Relaxed point defects in GeSi4C5 (P21)

Each is one defect in a periodic cell, named by the atoms that it adds and removes. Nearby atoms may have rearranged, and its site needn't be the most stable one. Unless it was free, the lattice is the bulk crystal's, which may come from another functional.

One C vacancy (C39Ge8Si32, charge -4), relaxed in r2SCAN+rVV10:
79
Lattice="-2.6848 5.096 7.7498 2.6848 5.096 -7.7498 -10.737 0 0.0003" pbc="T T T"
Si 0.899 5.109 -7.725
C -3.66 4.434 -6.193
C 1.678 4.419 -6.196
Ge -1.8 5.104 -6.202
Ge -7.165 5.492 -6.205
Si 0.901 5.101 -4.653
C -6.219 4.416 -4.56
C -0.872 4.435 -4.579
Si -4.501 5.101 -4.632
C -4.469 6.988 -4.626
C 0.86 6.988 -4.637
C -7.173 6.985 -3.168
C -1.823 6.989 -3.159
Si -8.945 2.537 -3.104
Si -3.571 2.538 -3.118
C -8.935 4.443 -3.116
C -3.56 4.444 -3.103
Si -7.15 5.104 -3.116
Si -1.788 5.099 -3.088
Si -8.931 7.619 -3.145
Si -3.588 7.627 -3.13
C -9.748 1.888 -1.574
C -4.394 1.89 -1.568
Si -9.798 5.092 -1.565
Si -4.456 5.093 -1.573
C -9.755 6.983 -1.557
C -4.396 6.985 -1.554
Ge -6.273 7.644 -1.567
Ge -0.874 7.65 -1.555
Ge -6.283 2.546 -1.54
Ge -0.863 2.53 -1.518
C -6.252 4.546 -1.535
C -0.876 4.539 -1.541
C -3.552 4.434 -0.07
C -8.915 4.451 -0.074
C -8.903 9.511 -0.095
C -3.556 9.533 -0.076
Si -7.191 0.01 -0.002
Si -3.553 2.54 -0.003
Si -7.186 5.094 0.005
Si -1.787 5.092 0.016
Si -3.562 7.649 -0.014
Si -8.936 7.675 -0.002
C -7.19 1.885 0.054
C -1.831 1.887 0.072
C -7.179 6.981 0.084
C -1.813 6.983 0.054
Si -9.078 2.504 0.232
C -4.491 2.001 1.538
C -0.982 4.454 1.549
Ge -9.847 5.112 1.544
Ge -4.486 5.091 1.549
C -9.853 7.106 1.539
C -4.479 7.091 1.539
Si -6.322 2.526 1.573
Si -0.644 2.502 1.564
C -6.349 4.429 1.559
Si -6.289 7.645 1.572
Si -0.91 7.675 1.566
Si -9.085 2.502 2.857
Si -3.558 2.536 3.092
Si -7.184 5.079 3.117
Si -1.783 5.083 3.094
C -7.161 6.99 3.109
C -1.795 6.992 3.099
Si -3.56 7.643 3.098
Si -8.952 7.675 3.09
C -3.552 4.434 3.165
C -8.919 4.451 3.17
C -11.623 4.439 4.624
C -6.248 4.444 4.64
Si -9.842 5.09 4.637
C -9.875 6.981 4.576
C -4.498 6.984 4.577
Si -4.471 5.097 4.656
C -8.931 4.545 6.203
C -3.563 4.546 6.208
Si -12.48 5.105 6.185
Si -7.139 5.101 6.17

One C vacancy (C39Ge8Si32, charge -2), loosely relaxed in r2SCAN+rVV10:
79
Lattice="-2.6848 5.096 7.7498 2.6848 5.096 -7.7498 -10.737 0 0.0003" pbc="T T T"
C 1.692 4.419 -6.198
C -3.701 4.472 -6.212
Ge -7.177 5.093 -6.216
Ge -1.846 5.129 -6.217
C 0.863 6.987 -4.671
C -6.24 4.434 -4.599
C -0.885 4.449 -4.595
Si -4.488 5.113 -4.634
Si 0.88 5.08 -4.643
C -4.494 7.005 -4.569
C -7.209 6.991 -3.172
C -1.823 6.989 -3.169
Si -8.925 2.513 -3.109
Si -3.588 2.558 -3.1
C -8.934 4.428 -3.125
C -3.563 4.459 -3.109
Si -7.155 5.104 -3.108
Si -1.791 5.096 -3.094
Si -8.96 7.622 -3.131
Si -3.581 7.653 -3.095
C -4.428 1.913 -1.562
C -6.228 4.616 -1.581
Si -9.782 5.035 -1.558
Si -4.452 5.121 -1.583
C -9.768 6.937 -1.576
Ge -0.881 7.639 -1.555
C -9.668 1.854 -1.521
Ge -0.816 2.531 -1.517
Ge -6.374 2.582 -1.493
C -0.87 4.529 -1.54
C -4.392 7.011 -1.535
Ge -6.275 7.674 -1.548
C -8.844 4.368 -0.075
C -3.555 4.45 -0.069
C -9.012 9.431 -0.081
C -3.571 9.55 -0.068
Si -1.812 0.003 0.003
Si -7.333 0.066 -0.01
Si -3.606 2.56 -0.019
Si -7.142 5.118 -0.009
Si -1.794 5.088 0.002
Si -8.962 7.599 -0.021
Si -3.573 7.666 0.002
C -1.83 1.887 0.067
Si -8.431 2.345 0.091
C -7.189 6.999 0.063
C -1.823 6.979 0.061
C -9.805 1.968 1.531
C -4.587 2.021 1.5
Si -0.876 2.53 1.549
C -0.963 4.421 1.547
Ge -9.809 5.044 1.515
C -9.854 7.049 1.523
C -4.489 7.124 1.546
Si -6.474 2.644 1.561
C -6.321 4.525 1.583
Ge -4.476 5.131 1.554
Si -0.913 7.625 1.569
Si -6.304 7.675 1.562
Si -8.95 2.536 3.099
Si -3.619 2.551 3.064
Si -7.163 5.12 3.122
Si -1.792 5.076 3.108
C -7.167 7.022 3.111
C -1.81 6.985 3.103
Si -8.948 7.644 3.08
Si -3.58 7.654 3.102
C -8.913 4.429 3.165
C -3.557 4.439 3.162
C -9.868 6.982 4.52
C -11.631 4.427 4.631
Si -9.853 5.111 4.639
C -4.493 6.996 4.6
C -6.268 4.465 4.652
Si -4.49 5.108 4.652
C -3.585 4.542 6.198
C -8.977 4.573 6.215
Si -12.51 5.085 6.175
Si -7.174 5.127 6.185

One C vacancy (C39Ge8Si32, charge -3, atomic moments summing to 0.5 μB), loosely relaxed in r2SCAN+rVV10:
79
Lattice="-2.6848 5.096 7.7498 2.6848 5.096 -7.7498 -10.737 0 0.0003" pbc="T T T"
Si 0.892 5.105 -7.734
C -3.659 4.434 -6.193
C 1.69 4.419 -6.197
Ge -1.799 5.105 -6.204
Ge -7.158 5.337 -6.197
Si 0.903 5.097 -4.651
C 0.895 6.992 -4.67
C -6.219 4.409 -4.565
C -0.869 4.439 -4.582
Si -4.489 5.094 -4.63
C -4.439 6.985 -4.619
C -7.165 6.985 -3.231
C -1.8 6.989 -3.164
Si -8.922 7.626 -3.158
Si -8.95 2.538 -3.077
Si -3.577 2.539 -3.117
C -8.936 4.443 -3.111
C -3.56 4.443 -3.103
Si -7.153 5.1 -3.12
Si -1.785 5.099 -3.089
Si -3.566 7.631 -3.122
C -4.414 1.892 -1.568
Si -9.801 5.088 -1.56
Si -4.458 5.094 -1.574
C -9.744 6.982 -1.569
C -4.391 6.984 -1.559
Ge -6.266 7.646 -1.592
Ge -0.867 7.651 -1.554
C -9.754 1.891 -1.516
Ge -6.302 2.547 -1.532
Ge -0.87 2.535 -1.529
C -6.259 4.548 -1.538
C -0.878 4.541 -1.539
C -3.556 4.436 -0.071
C -8.923 4.451 -0.057
C -8.913 9.507 -0.08
C -3.558 9.532 -0.075
Si -7.191 0.01 0.006
C -1.853 1.884 0.047
Si -3.57 2.545 -0.014
Si -7.187 5.093 0.007
Si -1.796 5.101 0.011
Si -3.565 7.65 -0.014
Si -8.934 7.66 -0.006
C -7.214 1.882 0.077
C -7.176 6.983 0.062
C -1.814 6.988 0.056
Si -9.089 2.534 0.312
C -4.485 2.001 1.534
Si -0.73 2.539 1.491
Ge -4.484 5.095 1.548
C -9.854 7.104 1.54
C -4.478 7.092 1.538
Si -6.306 2.528 1.572
C -6.346 4.43 1.558
C -0.998 4.471 1.553
Ge -9.855 5.117 1.553
Si -6.286 7.646 1.564
Si -0.911 7.665 1.573
Si -8.963 2.533 2.856
Si -3.547 2.541 3.079
Si -7.176 5.086 3.116
Si -1.793 5.093 3.105
C -7.162 6.992 3.103
C -1.8 6.997 3.118
Si -3.567 7.646 3.099
Si -8.952 7.66 3.094
C -3.553 4.435 3.165
C -8.915 4.459 3.175
C -11.625 4.444 4.632
C -6.249 4.446 4.642
Si -9.845 5.093 4.644
C -9.882 6.981 4.583
C -4.503 6.985 4.578
Si -4.474 5.098 4.655
C -8.938 4.545 6.206
C -3.564 4.545 6.208
Si -12.488 5.108 6.194
Si -7.144 5.101 6.173

One C vacancy (C39Ge8Si32, charge +1, atomic moments summing to 0.5 μB), loosely relaxed in r2SCAN+rVV10:
79
Lattice="-2.6848 5.096 7.7498 2.6848 5.096 -7.7498 -10.737 0 0.0003" pbc="T T T"
C -3.663 4.444 -6.188
C 1.7 4.431 -6.195
Ge -7.183 5.084 -6.193
Ge -1.796 5.091 -6.211
C -4.491 6.995 -4.686
C -6.237 4.438 -4.586
C -0.874 4.436 -4.593
Si -4.484 5.089 -4.634
Si 0.882 5.084 -4.641
C 0.879 6.99 -4.65
C -7.192 6.994 -3.171
C -1.821 6.983 -3.176
Si -8.935 2.543 -3.123
Si -3.574 2.552 -3.121
C -8.937 4.444 -3.117
C -3.569 4.454 -3.116
Si -7.165 5.107 -3.106
Si -1.793 5.096 -3.105
Si -8.95 7.636 -3.118
Si -3.568 7.651 -3.13
C -9.737 1.867 -1.559
C -4.386 1.899 -1.559
C -6.242 4.597 -1.56
Si -9.817 5.081 -1.585
Si -4.442 5.115 -1.583
C -9.767 6.967 -1.559
C -4.399 7.005 -1.576
Ge -0.892 7.643 -1.554
Ge -6.239 2.616 -1.509
Ge -0.888 2.553 -1.547
C -0.881 4.538 -1.548
Ge -6.27 7.655 -1.544
C -8.9 4.405 -0.067
C -3.549 4.442 -0.078
C -8.972 9.499 -0.063
C -3.556 9.535 -0.074
Si -8.977 2.529 -0.003
Si -3.555 2.559 -0.023
Si -7.161 5.112 -0.011
Si -1.794 5.1 -0.001
Si -8.956 7.619 0.002
Si -3.568 7.653 -0.018
Si -7.236 10.118 0.035
Si -1.802 10.19 0.001
C -1.81 1.884 0.063
C -7.196 6.987 0.069
C -1.82 6.982 0.061
C -9.846 1.978 1.549
C -4.493 1.986 1.51
C -6.347 4.444 1.543
Ge -4.467 5.107 1.535
C -4.488 7.095 1.53
Si -6.249 2.589 1.583
Si -0.926 2.551 1.566
C -0.972 4.434 1.551
Ge -9.848 5.09 1.559
C -9.859 7.076 1.559
Si -6.291 7.639 1.569
Si -0.925 7.637 1.572
Si -8.952 2.557 3.101
Si -3.58 2.552 3.094
Si -7.175 5.097 3.119
Si -1.797 5.085 3.112
C -7.166 6.997 3.109
C -1.802 6.988 3.11
Si -8.939 7.648 3.112
Si -3.575 7.644 3.091
C -8.924 4.44 3.177
C -3.559 4.435 3.156
C -11.628 4.442 4.64
C -6.264 4.453 4.636
Si -4.484 5.097 4.647
C -9.866 6.994 4.616
C -4.496 6.985 4.584
Si -9.859 5.11 4.663
C -3.578 4.539 6.199
C -8.957 4.588 6.229
Si -12.518 5.075 6.169
Si -7.141 5.112 6.182

One Si vacancy (C40Ge8Si31, charge -4), relaxed in r2SCAN+rVV10:
79
Lattice="-2.6848 5.096 7.7498 2.6848 5.096 -7.7498 -10.737 0 0.0003" pbc="T T T"
Si -4.453 5.08 -7.726
C -3.579 4.367 -6.367
C 1.695 4.452 -6.214
Ge -7.113 5.087 -6.159
Ge -1.863 5.087 -6.188
C -6.409 4.371 -4.585
C -0.866 4.439 -4.578
Si 0.887 5.079 -4.634
C 0.883 6.993 -4.644
C -7.189 6.985 -3.174
C -1.821 6.98 -3.161
Si -3.605 7.62 -3.156
Si -8.93 2.561 -3.116
Si -3.577 2.598 -3.115
C -8.964 4.46 -3.083
Si -7.133 5.082 -3.14
Si -1.844 5.074 -3.091
Si -8.931 7.632 -3.12
C -3.466 4.371 -2.942
C -9.764 1.894 -1.559
C -4.405 1.88 -1.552
Ge -6.26 2.556 -1.55
Ge -0.897 2.576 -1.559
Si -9.815 5.101 -1.557
Si -4.427 5.078 -1.619
C -9.763 6.994 -1.558
C -4.395 6.985 -1.552
Ge -0.898 7.648 -1.556
Ge -6.258 7.654 -1.552
C -6.252 4.546 -1.548
C -0.858 4.565 -1.518
C -8.907 4.429 -0.065
C -8.917 9.534 -0.08
C -3.538 9.542 -0.077
Si -1.808 0.005 0.001
Si -8.928 2.54 0.001
Si -3.589 2.56 -0.006
C -3.568 4.446 -0.032
Si -7.152 5.103 -0.004
Si -1.816 5.097 0.003
Si -8.929 7.654 -0.005
Si -3.585 7.662 -0.005
C -7.184 1.887 0.064
C -1.824 1.896 0.06
C -7.195 6.973 0.059
C -1.824 6.988 0.069
C -9.856 1.996 1.539
C -4.49 1.996 1.545
C -6.331 4.454 1.535
Ge -9.847 5.109 1.54
C -9.856 7.086 1.523
Si -6.317 2.537 1.616
Si -0.912 2.542 1.567
C -0.982 4.437 1.556
Ge -4.486 5.11 1.561
C -4.478 7.087 1.553
Si -6.294 7.699 1.57
Si -0.909 7.666 1.566
C -7.173 2.078 3.111
Si -8.895 2.539 3.096
Si -3.591 2.536 3.098
C -8.953 4.455 3.146
Si -7.166 5.078 3.112
Si -1.801 5.09 3.116
C -7.169 6.984 3.109
C -1.794 7 3.106
Si -8.942 7.7 3.095
Si -3.582 7.653 3.096
C -3.553 4.43 3.182
C -11.629 4.446 4.634
Si -9.847 5.107 4.63
C -9.875 6.978 4.584
C -4.492 6.976 4.58
C -6.238 4.462 4.66
Si -4.483 5.102 4.662
C -3.557 4.55 6.209
C -8.948 4.552 6.157
Si -12.495 5.1 6.182
Si -7.141 5.098 6.178

One Si vacancy (C40Ge8Si31, charge -3, atomic moments summing to 0.5 μB), relaxed in r2SCAN+rVV10:
79
Lattice="-2.6848 5.096 7.7498 2.6848 5.096 -7.7498 -10.737 0 0.0003" pbc="T T T"
C -3.605 4.365 -6.354
C 1.711 4.45 -6.204
Ge -7.126 5.113 -6.207
Ge -1.869 5.089 -6.18
C -6.407 4.367 -4.595
C -0.866 4.439 -4.578
Si 0.884 5.088 -4.637
C 0.883 6.996 -4.644
C -7.186 6.996 -3.17
C -1.824 6.979 -3.163
Si -3.609 7.615 -3.156
Si -8.932 2.552 -3.118
Si -3.571 2.596 -3.105
C -8.937 4.457 -3.103
Si -7.13 5.115 -3.096
Si -1.849 5.075 -3.094
Si -8.936 7.638 -3.121
C -3.481 4.373 -2.95
C -9.763 1.895 -1.561
Ge -0.896 2.573 -1.558
Si -9.809 5.102 -1.563
Si -4.419 5.08 -1.608
C -9.763 6.993 -1.562
Ge -0.901 7.647 -1.559
C -4.404 1.88 -1.549
Ge -6.255 2.555 -1.544
C -6.244 4.548 -1.542
C -0.853 4.561 -1.528
C -4.394 6.986 -1.549
Ge -6.252 7.659 -1.547
C -8.905 4.434 -0.069
C -8.917 9.534 -0.088
C -3.543 9.541 -0.063
Si -1.809 0.007 0.002
Si -8.927 2.547 -0.005
Si -3.589 2.559 -0.001
C -3.564 4.445 -0.03
Si -7.151 5.103 0.003
Si -1.812 5.096 0
Si -8.93 7.652 -0.012
Si -3.583 7.659 -0.002
Si -7.142 10.18 0.015
C -7.187 1.886 0.063
C -1.824 1.895 0.061
C -7.196 6.974 0.059
C -1.821 6.988 0.068
C -9.856 2.004 1.536
C -4.495 1.995 1.548
C -6.332 4.452 1.54
Ge -9.85 5.105 1.537
C -9.855 7.09 1.524
Si -6.321 2.533 1.619
Si -0.918 2.549 1.566
C -0.981 4.441 1.554
Ge -4.485 5.108 1.562
C -4.481 7.087 1.552
Si -6.294 7.688 1.567
Si -0.914 7.657 1.565
C -7.186 2.061 3.113
Si -8.898 2.55 3.095
Si -3.594 2.538 3.099
C -8.954 4.46 3.145
Si -7.163 5.068 3.117
Si -1.803 5.09 3.114
C -7.159 6.981 3.111
C -1.796 7 3.106
Si -8.92 7.641 3.089
Si -3.584 7.653 3.097
C -3.553 4.431 3.182
C -11.627 4.45 4.633
Si -9.847 5.105 4.631
C -9.872 6.985 4.581
C -4.492 6.976 4.582
C -6.24 4.458 4.662
Si -4.484 5.101 4.662
C -3.562 4.548 6.211
C -8.945 4.554 6.161
Si -12.501 5.101 6.174
Si -7.136 5.099 6.18

One Ge vacancy (C40Ge7Si32, charge -4), relaxed in r2SCAN+rVV10:
79
Lattice="-2.6848 5.096 7.7498 2.6848 5.096 -7.7498 -10.737 0 0.0003" pbc="T T T"
Si 0.927 5.082 -7.7
C -3.651 4.443 -6.195
C 1.566 4.388 -6.197
Ge -1.788 5.09 -6.204
Si 0.93 5.071 -4.685
C -0.877 4.451 -4.56
Si -4.538 5.071 -4.644
C -4.486 6.992 -4.642
C 0.884 6.992 -4.646
C -6.164 4.387 -4.46
Si -7.141 5.081 -3.15
C -7.187 6.985 -3.164
C -1.818 6.992 -3.17
Si -8.942 2.542 -3.115
Si -3.578 2.562 -3.128
C -8.939 4.444 -3.112
C -3.545 4.462 -3.099
Si -1.79 5.1 -3.086
Si -8.94 7.64 -3.121
Si -3.582 7.636 -3.128
C -9.758 1.887 -1.558
C -4.397 1.902 -1.568
Ge -6.276 2.568 -1.555
Si -9.801 5.099 -1.578
Si -4.464 5.097 -1.582
C -9.766 6.98 -1.562
C -4.399 6.992 -1.562
Ge -6.277 7.668 -1.55
Ge -0.877 2.542 -1.541
C -0.873 4.543 -1.538
C -6.262 4.561 -1.515
Ge -0.878 7.657 -1.548
C -8.847 9.483 -0.194
C -8.908 4.442 -0.083
C -3.554 4.439 -0.073
C -3.56 9.547 -0.099
Si -8.968 2.519 0.045
Si -3.56 2.547 -0.013
Si -7.175 5.107 0.011
Si -1.793 5.104 0.003
Si -8.942 7.714 0
Si -3.555 7.666 -0.017
Si -7.228 10.179 0.009
C -7.185 1.886 0.064
C -1.82 1.885 0.063
C -7.181 6.982 0.077
C -1.815 6.98 0.053
C -4.485 1.999 1.536
C -9.857 2.114 1.54
C -1 4.443 1.542
Ge -9.85 5.091 1.545
Ge -4.483 5.106 1.544
C -9.853 7.085 1.538
C -4.477 7.104 1.535
Si -6.301 2.537 1.569
Si -0.859 2.517 1.569
C -6.345 4.435 1.564
Si -6.293 7.656 1.57
Si -0.908 7.712 1.566
Si -8.98 2.517 3.045
Si -3.561 2.543 3.091
Si -7.171 5.096 3.118
Si -1.79 5.096 3.096
C -7.16 6.991 3.102
C -1.798 6.99 3.109
Si -8.955 7.715 3.087
Si -3.557 7.664 3.094
C -8.908 4.443 3.182
C -3.554 4.438 3.157
C -11.634 4.45 4.603
C -6.241 4.451 4.633
C -9.878 6.978 4.58
C -4.501 6.989 4.577
Si -9.853 5.097 4.651
Si -4.468 5.099 4.655
C -3.565 4.55 6.199
C -8.918 4.564 6.199
Si -12.472 5.079 6.219
Si -7.138 5.105 6.164

One Ge vacancy (C40Ge7Si32, charge -3, atomic moments summing to 0.5 μB), loosely relaxed in r2SCAN+rVV10:
79
Lattice="-2.6848 5.096 7.7498 2.6848 5.096 -7.7498 -10.737 0 0.0003" pbc="T T T"
Si 0.936 5.085 -7.696
C -3.648 4.441 -6.203
C 1.582 4.39 -6.183
Ge -1.783 5.094 -6.208
Si -4.498 5.1 -4.666
Si 0.917 5.075 -4.681
C -0.885 4.45 -4.561
C -4.486 7.001 -4.647
C 0.882 6.992 -4.644
C -6.16 4.376 -4.454
C -7.19 6.994 -3.168
C -1.82 6.991 -3.17
Si -8.949 2.54 -3.11
Si -3.573 2.55 -3.126
C -8.949 4.444 -3.111
C -3.57 4.456 -3.108
Si -7.183 5.109 -3.131
Si -1.798 5.102 -3.092
Si -8.949 7.644 -3.123
Si -3.579 7.64 -3.127
C -9.759 1.888 -1.552
C -4.393 1.9 -1.568
Si -9.813 5.102 -1.575
Si -4.462 5.103 -1.58
C -9.768 6.982 -1.561
C -4.396 6.993 -1.562
Ge -6.269 7.668 -1.551
Ge -0.879 2.542 -1.539
Ge -6.271 2.556 -1.549
C -0.885 4.542 -1.54
C -6.259 4.553 -1.544
Ge -0.882 7.657 -1.547
C -8.838 9.48 -0.18
C -8.912 4.443 -0.087
C -3.558 4.438 -0.076
C -3.552 9.545 -0.094
Si -3.557 2.547 -0.011
Si -7.18 5.107 -0.002
Si -1.797 5.104 0.007
Si -8.938 7.706 -0.002
Si -3.554 7.665 -0.014
Si -7.216 10.184 0.004
C -7.185 1.887 0.063
C -1.816 1.886 0.066
Si -8.971 2.52 0.051
C -7.178 6.981 0.071
C -1.814 6.979 0.056
C -4.484 1.999 1.534
C -9.853 2.108 1.546
C -0.999 4.444 1.547
Ge -9.852 5.083 1.543
Ge -4.482 5.105 1.544
C -9.86 7.087 1.531
C -4.476 7.101 1.536
Si -6.296 2.543 1.562
Si -0.856 2.516 1.571
C -6.346 4.438 1.551
Si -6.286 7.653 1.564
Si -0.917 7.709 1.573
Si -8.982 2.532 3.04
Si -3.563 2.545 3.09
Si -7.169 5.094 3.114
Si -1.791 5.094 3.102
C -7.161 6.994 3.101
C -1.799 6.988 3.114
Si -8.96 7.657 3.075
Si -3.559 7.662 3.096
C -3.555 4.438 3.159
C -8.907 4.451 3.182
C -11.628 4.452 4.615
C -6.24 4.451 4.63
C -9.878 6.984 4.583
C -4.5 6.989 4.578
Si -9.847 5.097 4.653
Si -4.464 5.099 4.657
C -3.562 4.549 6.204
C -8.913 4.562 6.199
Si -12.476 5.084 6.227
Si -7.13 5.104 6.166

One interstitial C atom (C41Ge8Si32, charge +2), loosely relaxed in r2SCAN+rVV10:
81
Lattice="-2.6848 5.096 7.7498 2.6848 5.096 -7.7498 -10.737 0 0.0003" pbc="T T T"
Si -4.48 5.099 -7.734
C -3.657 4.445 -6.186
C 1.708 4.431 -6.199
Ge -7.126 4.8 -6.152
Ge -1.794 5.108 -6.203
C 0.884 7.007 -4.66
C -0.862 4.448 -4.589
Si -4.446 5.067 -4.61
Si 0.888 5.095 -4.646
C -4.405 6.978 -4.594
C -6.193 4.368 -4.517
Si -8.942 2.549 -3.178
C -1.791 6.985 -3.15
Si -3.57 2.542 -3.115
C -3.551 4.441 -3.094
C -8.933 4.456 -3.124
Si -7.154 5.078 -3.068
Si -1.783 5.099 -3.097
C -7.182 6.971 -3.107
Si -3.523 7.645 -3.071
Si -8.937 7.654 -3.128
C -9.779 1.885 -1.639
C -4.418 1.885 -1.573
Ge -6.251 2.554 -1.563
Ge -0.909 2.567 -1.578
Si -9.828 5.126 -1.602
Si -4.444 5.101 -1.571
C -9.758 6.998 -1.575
C -6.243 4.541 -1.527
C -0.876 4.55 -1.541
C -4.388 6.988 -1.546
Ge -6.239 7.66 -1.491
Ge -0.877 7.667 -1.549
Si -8.851 2.66 -0.269
C -3.558 4.441 -0.067
C -8.9 4.494 -0.099
C -8.911 9.517 -0.075
C -3.554 9.533 -0.062
C -1.892 1.881 0.007
Si -3.632 2.56 -0.033
Si -7.134 5.118 0.016
Si -1.817 5.128 -0.025
C -1.818 6.997 0.047
Si -8.923 7.617 -0.021
Si -3.571 7.655 0.001
C -7.21 1.895 0.073
C -7.175 6.988 0.089
C -10.178 2.347 1.032
C -4.497 2.002 1.537
Si -1.214 2.667 1.51
C -9.848 7.082 1.546
C -4.484 7.097 1.541
Si -6.289 2.562 1.58
C -6.34 4.44 1.564
C -1.014 4.501 1.556
Ge -9.846 5.085 1.554
Ge -4.477 5.111 1.551
Si -0.935 7.619 1.556
Si -6.279 7.65 1.586
C -9.566 1.676 1.93
Si -3.601 2.56 3.104
Si -7.137 5.09 3.124
Si -1.817 5.117 3.135
C -7.151 6.978 3.115
C -1.814 7.003 3.088
Si -8.916 7.588 3.127
Si -3.586 7.658 3.089
C -8.907 4.423 3.183
C -3.558 4.443 3.17
Si -8.776 2.576 3.35
C -11.622 4.449 4.636
C -9.882 6.969 4.588
C -4.506 6.991 4.573
C -6.245 4.446 4.653
Si -9.854 5.093 4.672
Si -4.478 5.109 4.655
C -8.938 4.547 6.22
C -3.564 4.559 6.207
Si -12.506 5.092 6.17
Si -7.134 5.096 6.183
Si -4.494 5.094 7.742

One interstitial C atom (C41Ge8Si32, charge +4), loosely relaxed in r2SCAN+rVV10:
81
Lattice="-2.6848 5.096 7.7498 2.6848 5.096 -7.7498 -10.737 0 0.0003" pbc="T T T"
Si 0.884 5.106 -7.725
C -3.666 4.423 -6.203
C 1.718 4.448 -6.196
Ge -1.8 4.96 -6.192
Ge -7.159 5.103 -6.212
C -2.698 6.929 -4.706
C -4.21 6.962 -4.653
C -0.852 4.429 -4.58
C -6.242 4.451 -4.592
Si -4.477 4.971 -4.632
Si 0.911 5.081 -4.635
C 0.954 6.99 -4.643
C -1.95 6.947 -3.419
C -7.138 6.989 -3.167
Si -3.579 2.526 -3.105
Si -8.945 2.557 -3.123
C -3.577 4.433 -3.092
C -8.932 4.457 -3.112
Si -1.799 4.995 -3.096
Si -7.16 5.099 -3.102
Si -8.903 7.664 -3.117
Si -3.649 7.745 -2.949
C -9.785 1.898 -1.569
Ge -6.274 2.577 -1.587
Ge -0.897 2.559 -1.554
Si -9.817 5.096 -1.584
Si -4.47 5.089 -1.561
C -9.761 6.987 -1.585
C -4.414 1.9 -1.525
C -6.258 4.555 -1.549
C -0.889 4.565 -1.541
C -4.42 6.978 -1.505
Ge -6.273 7.675 -1.529
Ge -0.81 7.711 -1.424
Si -3.528 2.588 -0.066
C -8.927 4.448 -0.079
C -8.925 9.542 -0.072
C -3.55 9.546 -0.069
C -7.219 1.885 0.003
Si -8.961 2.571 -0.042
C -3.561 4.435 -0.045
Si -7.191 5.133 -0.028
Si -1.79 5.097 0.014
Si -3.578 7.648 0.024
Si -8.939 7.667 0.002
C -1.827 1.892 0.096
C -7.2 6.999 0.058
C -1.827 6.983 0.052
Si -6.405 2.68 1.39
C -9.817 1.997 1.53
C -6.356 4.492 1.538
Ge -9.842 5.121 1.527
C -9.854 7.102 1.533
Si -0.883 2.572 1.569
C -0.96 4.45 1.556
Ge -4.478 5.121 1.553
C -4.491 7.096 1.556
Si -6.302 7.625 1.569
Si -0.907 7.661 1.582
C -4.623 1.976 1.767
Si -9.03 2.607 3.085
Si -3.376 2.657 3.117
Si -7.174 5.112 3.118
Si -1.758 5.125 3.113
C -7.178 6.998 3.12
C -1.797 7.009 3.1
Si -8.954 7.647 3.089
Si -3.566 7.628 3.107
C -8.911 4.444 3.159
C -3.53 4.479 3.17
C -11.61 4.459 4.637
C -9.877 6.992 4.572
C -4.509 6.988 4.594
C -6.262 4.482 4.66
Si -9.842 5.114 4.659
Si -4.474 5.115 4.662
C -8.937 4.557 6.21
C -3.572 4.551 6.207
Si -12.487 5.112 6.17
Si -7.157 5.123 6.201
Si -9.864 5.095 7.744

One interstitial C atom (C41Ge8Si32, charge -2), loosely relaxed in r2SCAN+rVV10:
81
Lattice="-2.6848 5.096 7.7498 2.6848 5.096 -7.7498 -10.737 0 0.0003" pbc="T T T"
C -3.648 4.382 -6.239
C 1.704 4.462 -6.182
Ge -7.162 5.134 -6.2
Ge -1.819 5.114 -6.163
C -4.675 6.771 -5.108
Si -4.516 5.024 -4.713
C -6.265 4.381 -4.602
C -0.873 4.47 -4.553
Si 0.881 5.118 -4.63
C 0.859 7.022 -4.641
C -7.185 6.976 -3.193
Si -3.593 2.533 -3.136
Si -8.945 2.555 -3.125
C -8.947 4.46 -3.115
C -3.586 4.479 -3.123
Si -7.159 5.101 -3.129
Si -1.812 5.13 -3.074
C -1.773 7.012 -3.09
Si -8.933 7.647 -3.125
Si -3.429 7.815 -2.794
C -9.775 1.91 -1.571
Ge -6.276 2.584 -1.625
C -6.261 4.573 -1.574
Si -9.815 5.111 -1.575
Si -4.453 5.119 -1.569
C -9.73 6.998 -1.553
Ge -6.214 7.658 -1.594
C -4.423 1.952 -1.539
Ge -0.893 2.59 -1.525
C -0.89 4.577 -1.522
Ge -0.836 7.678 -1.501
C -4.368 6.984 -1.413
C -7.191 1.886 -0.078
C -8.928 4.444 -0.084
C -3.56 4.454 -0.058
C -8.906 9.547 -0.066
Si -1.809 0.026 0.025
Si -8.949 2.556 -0.017
Si -3.595 2.581 0.006
Si -7.173 5.115 -0.015
Si -1.821 5.127 0.016
C -7.172 6.99 0.047
Si -8.91 7.663 -0.012
C -3.562 9.555 -0.003
C -1.86 1.908 0.058
C -1.814 7.014 0.094
Si -3.577 7.665 0.09
Si -6.313 2.512 1.44
C -9.935 2.024 1.497
C -6.339 4.405 1.479
C -1.015 4.459 1.549
Ge -9.882 5.135 1.512
C -9.861 7.114 1.503
C -4.501 2.007 1.558
Si -0.962 2.571 1.554
Ge -4.508 5.102 1.565
C -4.482 7.089 1.609
Si -6.297 7.595 1.59
Si -0.909 7.673 1.582
Si -8.947 2.579 3.073
Si -3.617 2.579 3.128
C -9.041 4.473 3.095
Si -1.808 5.104 3.118
C -7.167 6.944 3.115
C -1.804 7.013 3.11
Si -8.927 7.594 3.068
Si -3.576 7.676 3.131
C -3.571 4.465 3.197
Si -7.151 4.668 3.195
C -7.144 2.792 3.612
C -9.89 6.985 4.539
C -11.636 4.457 4.646
Si -9.852 5.106 4.616
C -4.48 7.049 4.614
Si -4.435 5.181 4.714
C -6.132 4.609 4.86
C -8.918 4.553 6.169
Si -12.486 5.119 6.193
Si -7.129 5.174 6.247
C -3.531 4.576 6.251
Si -9.838 5.098 7.719
